Relaxed surfaces of Ti3ZnAg2Ga6 (P4/mmm)

Miller indices refer to the conventional cell with roughly a = 4.0 Å, c = 11.6 Å. A slab's termination, or an adsorbate's site, needn't be the most stable one. Unless it was free, the lattice is the bulk crystal's, which may come from another functional.

A (113) slab (8 Ag, 24 Ga, 12 Ti and 4 Zn atoms), relaxed in RPBE:
48
Lattice="5.8116 0 0 2.9058 14.6363 0 0 0 21.7281" pbc="T T F"
Ag 2.906 3.095 7.013
Ag 5.812 8.049 7.026
Ga 1.397 0.648 7.229
Ga 4.414 0.648 7.229
Ga 1.492 5.54 7.172
Ga 4.319 5.54 7.172
Ga 4.359 10.474 7.19
Ga 7.264 10.474 7.19
Zn 2.906 12.872 7.206
Ti 2.906 8.075 7.532
Ti 5.812 3.148 7.622
Ti 5.812 12.897 7.641
Ti 2.906 1.502 9.542
Ti 5.812 6.412 9.489
Ga 4.375 8.804 9.648
Ga 7.248 8.804 9.648
Ga 1.491 3.914 9.716
Ga 4.321 3.914 9.716
Ag 2.906 6.275 9.708
Zn 5.812 11.155 9.7
Ag 5.812 1.341 9.766
Ti 2.906 11.202 9.782
Ga 4.321 13.619 9.76
Ga 7.303 13.619 9.76
Ti 5.812 9.417 11.946
Ga 1.491 2.069 12.012
Ga 4.321 2.069 12.012
Ag 5.812 4.642 11.962
Ga 1.415 7 11.968
Ga 4.397 7 11.968
Zn 2.906 9.464 12.028
Ag 5.812 14.344 12.02
Ga 4.342 11.815 12.08
Ga 7.281 11.815 12.08
Ti 2.906 4.481 12.186
Ti 2.906 14.207 12.239
Ti 5.812 2.835 14.106
Ti 2.906 7.722 14.087
Ti 5.812 12.544 14.196
Ga 1.397 5.335 14.499
Ga 4.414 5.335 14.499
Zn 5.812 7.747 14.522
Ga 4.358 10.145 14.538
Ga 7.265 10.145 14.538
Ga 1.492 0.443 14.556
Ga 4.319 0.443 14.556
Ag 2.906 2.888 14.715
Ag 2.906 12.57 14.702

A (113) slab with H added as an adsorbate (16 Ag, 48 Ga, 1 H, 24 Ti and 8 Zn atoms), relaxed in RPBE with the first 48 atoms held:
97
Lattice="11.6231 0 0 2.9058 14.6363 0 0 0 21.7281" pbc="T T F"
Ag 2.906 3.095 5.763
Ag 8.717 3.095 5.763
Ag 5.812 8.049 5.776
Ag 11.623 8.049 5.776
Ga 1.492 5.54 5.922
Ga 4.319 5.54 5.922
Ga 7.304 5.54 5.922
Ga 10.131 5.54 5.922
Ga 4.359 10.474 5.94
Ga 7.264 10.474 5.94
Ga 10.171 10.474 5.94
Ga 13.076 10.474 5.94
Ga 1.397 0.648 5.979
Ga 4.414 0.648 5.979
Ga 7.209 0.648 5.979
Ga 10.226 0.648 5.979
Zn 2.906 12.872 5.956
Zn 8.717 12.872 5.956
Ti 2.906 8.075 6.282
Ti 8.717 8.075 6.282
Ti 5.812 3.148 6.372
Ti 11.623 3.148 6.372
Ti 5.812 12.897 6.391
Ti 11.623 12.897 6.391
Ti 5.812 6.412 8.239
Ti 11.623 6.412 8.239
Ti 2.906 1.502 8.292
Ti 8.717 1.502 8.292
Ga 4.375 8.804 8.398
Ga 7.248 8.804 8.398
Ga 10.187 8.804 8.398
Ga 13.06 8.804 8.398
Ag 5.812 1.341 8.516
Ag 11.623 1.341 8.516
Ga 1.491 3.914 8.466
Ga 4.321 3.914 8.466
Ga 7.302 3.914 8.466
Ga 10.132 3.914 8.466
Ag 2.906 6.275 8.458
Ag 8.717 6.275 8.458
Ti 2.906 11.202 8.532
Zn 5.812 11.155 8.45
Ti 8.717 11.202 8.532
Zn 11.623 11.155 8.45
Ga 4.321 13.619 8.51
Ga 7.303 13.619 8.51
Ga 10.132 13.619 8.51
Ga 13.114 13.619 8.51
Ag 5.804 4.644 10.714
Ag 11.615 4.629 10.717
Ga 1.41 6.995 10.711
Ga 4.394 7.005 10.71
Ga 7.22 6.999 10.717
Ga 10.208 6.996 10.716
Ti 5.807 9.418 10.696
Ti 11.619 9.413 10.699
Ga 1.506 2.071 10.765
Ga 4.321 2.069 10.762
Ga 7.301 2.069 10.758
Ga 10.138 2.081 10.764
Zn 2.903 9.469 10.779
Zn 8.715 9.458 10.78
Ga 4.334 11.82 10.837
Ga 7.275 11.806 10.83
Ga 10.146 11.806 10.825
Ga 13.087 11.816 10.83
Ag 5.817 14.338 10.751
Ag 11.624 14.345 10.763
Ti 2.902 4.483 10.942
Ti 8.709 4.485 10.937
Ti 2.901 14.226 11.015
Ti 8.716 14.197 10.983
Ti 2.902 7.722 12.831
Ti 8.715 7.705 12.837
Ti 5.81 2.831 12.856
Ti 11.646 2.775 12.888
Ti 5.815 12.545 12.949
Ti 11.602 12.53 12.937
Ga 1.39 5.337 13.228
Ga 7.212 5.323 13.249
Ga 10.233 5.308 13.242
Ga 4.429 5.369 13.244
Ga 1.478 0.245 13.295
Ga 4.326 0.45 13.286
Ga 7.285 0.434 13.293
Ga 10.073 0.41 13.276
Zn 11.62 7.738 13.265
Zn 5.82 7.753 13.272
Ga 4.361 10.146 13.284
Ga 7.267 10.136 13.29
Ga 10.162 10.134 13.286
Ga 13.061 10.13 13.283
Ag 8.724 2.875 13.454
Ag 2.985 2.958 13.515
Ag 2.867 12.514 13.499
Ag 8.711 12.565 13.456
H 1.287 1.923 14.069

A (113) slab with H added as an adsorbate (16 Ag, 48 Ga, 1 H, 24 Ti and 8 Zn atoms), relaxed in RPBE with the first 48 atoms held:
97
Lattice="11.6231 0 0 2.9058 14.6363 0 0 0 21.7281" pbc="T T F"
Ag 2.906 3.095 5.763
Ag 8.717 3.095 5.763
Ag 5.812 8.049 5.776
Ag 11.623 8.049 5.776
Ga 1.492 5.54 5.922
Ga 4.319 5.54 5.922
Ga 7.304 5.54 5.922
Ga 10.131 5.54 5.922
Ga 4.359 10.474 5.94
Ga 7.264 10.474 5.94
Ga 10.171 10.474 5.94
Ga 13.076 10.474 5.94
Ga 1.397 0.648 5.979
Ga 4.414 0.648 5.979
Ga 7.209 0.648 5.979
Ga 10.226 0.648 5.979
Zn 2.906 12.872 5.956
Zn 8.717 12.872 5.956
Ti 2.906 8.075 6.282
Ti 8.717 8.075 6.282
Ti 5.812 3.148 6.372
Ti 11.623 3.148 6.372
Ti 5.812 12.897 6.391
Ti 11.623 12.897 6.391
Ti 5.812 6.412 8.239
Ti 11.623 6.412 8.239
Ti 2.906 1.502 8.292
Ti 8.717 1.502 8.292
Ga 4.375 8.804 8.398
Ga 7.248 8.804 8.398
Ga 10.187 8.804 8.398
Ga 13.06 8.804 8.398
Ag 5.812 1.341 8.516
Ag 11.623 1.341 8.516
Ga 1.491 3.914 8.466
Ga 4.321 3.914 8.466
Ga 7.302 3.914 8.466
Ga 10.132 3.914 8.466
Ag 2.906 6.275 8.458
Ag 8.717 6.275 8.458
Ti 2.906 11.202 8.532
Zn 5.812 11.155 8.45
Ti 8.717 11.202 8.532
Zn 11.623 11.155 8.45
Ga 4.321 13.619 8.51
Ga 7.303 13.619 8.51
Ga 10.132 13.619 8.51
Ga 13.114 13.619 8.51
Ag 5.81 4.641 10.711
Ag 11.616 4.653 10.713
Ga 1.44 7.007 10.736
Ga 7.23 7.002 10.694
Ga 10.209 7.005 10.72
Ti 5.8 9.431 10.706
Ti 11.616 9.414 10.697
Ga 1.482 2.071 10.757
Ga 4.314 2.067 10.753
Ga 7.302 2.067 10.755
Ga 10.126 2.076 10.76
Ga 4.406 7.001 10.752
Zn 2.905 9.465 10.808
Zn 8.71 9.462 10.781
Ga 4.347 11.843 10.782
Ga 7.281 11.815 10.831
Ga 10.146 11.809 10.827
Ga 13.089 11.81 10.84
Ag 11.621 14.344 10.77
Ag 5.81 14.351 10.764
Ti 2.898 4.469 10.915
Ti 8.708 4.49 10.953
Ti 2.898 14.21 10.993
Ti 8.712 14.206 10.998
Ti 5.808 2.8 12.848
Ti 8.703 7.707 12.836
Ti 11.621 2.834 12.853
Ti 2.941 7.732 12.907
Ti 5.79 12.524 12.93
Ti 11.597 12.541 12.944
Ga 1.403 5.329 13.234
Ga 4.406 5.251 13.229
Ga 10.233 5.33 13.247
Ga 1.485 0.436 13.299
Ga 4.3 0.422 13.302
Ga 7.296 0.421 13.303
Ga 10.111 0.451 13.305
Ga 7.194 5.28 13.258
Zn 5.912 7.673 13.274
Zn 11.623 7.747 13.275
Ga 7.238 10.134 13.284
Ga 10.144 10.143 13.291
Ga 13.032 10.152 13.316
Ga 4.281 10.264 13.254
Ag 2.895 2.861 13.468
Ag 8.713 2.872 13.482
Ag 2.86 12.622 13.489
Ag 8.691 12.554 13.478
H 4.342 8.435 14.015
